Relaxed structures: CoAl(110) on YF3(111) (β-YF3 structure)

The metal film is strained to fit the substrate, and the learned potential PET-MAD placed it. DFT then relaxed the substrate's upper half and the film's two nearest planes, with the rest of the film rigid.

The substrate's slab alone (72 F and 24 Y atoms), relaxed in r2SCAN+rVV10:
96
Lattice="2.4516 7.7232 0 -12.9627 7.7232 0 0 0 28.0656" pbc="T T F"
F -8.694 6.795 5.5
F -0.987 6.795 5.5
F -11.909 9.052 5.818
F -4.202 9.052 5.818
F -0.97 3.662 6.091
F -3.184 5.338 6.112
F -6.226 11.386 6.091
F -8.44 13.062 6.112
Y -10.653 7.451 6.529
Y -2.945 7.451 6.529
F -8.822 8.984 6.56
F -1.115 8.984 6.56
F -5.092 3.462 6.693
F -10.348 11.185 6.693
Y -7.254 7.324 7.004
Y 0.453 7.324 7.004
Y -2.931 3.373 7.166
Y -8.186 11.096 7.166
F -1.231 1.601 7.388
F -5.026 6.955 7.369
F -6.487 9.325 7.388
F -10.282 14.678 7.369
Y 0.62 2.959 7.475
Y -4.636 10.682 7.475
F -6.847 5.274 7.773
F 0.86 5.274 7.773
F -9.194 6.739 8.098
F -1.487 6.739 8.098
F -10.951 8.944 8.188
F -3.244 8.944 8.188
F -1.248 3.982 8.595
F -6.503 11.705 8.595
F -3.597 4.926 8.676
F -8.853 12.649 8.676
F -3.288 2.166 9.217
F -6.89 7.483 9.17
F 0.817 7.483 9.17
F -8.543 9.89 9.217
F -5.745 3.548 9.325
F -11 11.271 9.325
Y -5.464 5.787 9.659
Y -10.72 13.51 9.659
F 0.08 1.859 9.787
F -5.176 9.582 9.787
F -11.321 7.111 9.885
F -3.614 7.111 9.885
Y -1.919 5.577 10.059
Y -7.174 13.301 10.059
Y -10.697 9.302 10.375
Y -2.99 9.302 10.375
F -7.43 5.317 10.629
F 0.277 5.317 10.629
F -8.992 7.761 10.596
F -1.285 7.761 10.596
Y -1.881 1.395 10.816
Y -7.136 9.118 10.816
F -1.585 3.598 11.156
F -6.84 11.321 11.156
F -4.062 4.945 11.255
F -5.725 7.387 11.299
F 1.982 7.387 11.299
F -9.317 12.669 11.255
F -9.019 9.959 11.784
F -1.312 9.959 11.784
F -11.381 10.891 11.873
F -3.674 10.891 11.873
F -9.351 5.908 12.283
F -1.644 5.908 12.283
F -11.125 8.141 12.361
F -3.418 8.141 12.361
F -0.513 1.879 12.712
F -5.769 9.602 12.712
Y -0.274 4.183 13.036
Y -5.529 11.906 13.036
F -6.135 5.537 13.073
F 1.572 5.537 13.073
F -7.584 7.918 13.117
F 0.124 7.918 13.117
Y -4.436 3.765 13.304
Y -9.691 11.488 13.304
Y -5.356 7.541 13.453
Y 2.351 7.541 13.453
F -2.274 3.677 13.788
F -7.53 11.401 13.788
F -3.791 5.882 13.887
Y -9.668 7.421 13.922
Y -1.961 7.421 13.922
F -9.046 13.605 13.887
F -9.432 9.53 14.356
F -1.725 9.53 14.356
F -11.64 11.208 14.4
F -3.933 11.208 14.4
F -8.424 5.815 14.663
F -0.717 5.815 14.663
F -11.624 8.066 14.961
F -3.917 8.066 14.961

The strained film alone (40 Al and 40 Co atoms), relaxed in r2SCAN+rVV10:
80
Lattice="2.4516 7.7232 0 -12.9627 7.7232 0 0 0 28.0656" pbc="T T F"
Al 0.289 4.304 17.118
Al -2.549 5.076 17.118
Al -5.386 5.848 17.118
Al -8.224 6.621 17.118
Al -11.062 7.393 17.118
Al 1.515 8.165 17.118
Al -1.323 8.938 17.118
Al -4.161 9.71 17.118
Al -6.998 10.482 17.118
Al -9.836 11.254 17.118
Co -1.742 2.758 17.252
Co -4.579 3.53 17.252
Co -0.516 6.62 17.252
Co -3.354 7.392 17.252
Co -6.191 8.164 17.252
Co -9.029 8.937 17.252
Co -11.867 9.709 17.252
Co -4.965 12.026 17.252
Co -7.803 12.798 17.252
Co -10.641 13.571 17.252
Al -0.325 2.369 19.126
Al -3.163 3.141 19.126
Al -6.001 3.913 19.126
Al 0.901 6.23 19.126
Al -1.937 7.003 19.126
Al -4.775 7.775 19.126
Al -7.612 8.547 19.126
Al -10.45 9.32 19.126
Al -6.387 12.409 19.126
Al -9.224 13.181 19.126
Co -1.13 4.686 19.164
Co -3.968 5.458 19.164
Co -6.805 6.23 19.164
Co -9.643 7.002 19.164
Co -12.481 7.775 19.164
Co 0.096 8.547 19.164
Co -2.742 9.319 19.164
Co -5.58 10.092 19.164
Co -8.417 10.864 19.164
Co -11.255 11.636 19.164
Co -1.743 2.755 21.094
Co -4.58 3.528 21.094
Al 0.289 4.3 21.094
Al -2.549 5.072 21.094
Al -5.386 5.844 21.094
Al -8.224 6.617 21.094
Co -0.517 6.617 21.094
Al -11.062 7.389 21.094
Co -3.354 7.389 21.094
Co -6.192 8.161 21.094
Al 1.515 8.161 21.094
Co -9.03 8.934 21.094
Al -1.323 8.934 21.094
Co -11.868 9.706 21.094
Al -4.16 9.706 21.094
Al -6.998 10.478 21.094
Al -9.836 11.251 21.094
Co -4.966 12.023 21.094
Co -7.804 12.795 21.094
Co -10.642 13.568 21.094
Al -0.324 2.369 23.086
Al -3.161 3.141 23.086
Al -5.999 3.914 23.086
Co -1.13 4.686 23.086
Co -3.967 5.458 23.086
Co -6.805 6.231 23.086
Al 0.902 6.231 23.086
Co -9.643 7.003 23.086
Al -1.936 7.003 23.086
Co -12.48 7.775 23.086
Al -4.773 7.775 23.086
Al -7.611 8.548 23.086
Co 0.096 8.548 23.086
Al -10.449 9.32 23.086
Co -2.741 9.32 23.086
Co -5.579 10.092 23.086
Co -8.417 10.865 23.086
Co -11.255 11.637 23.086
Al -6.385 12.409 23.086
Al -9.223 13.182 23.086
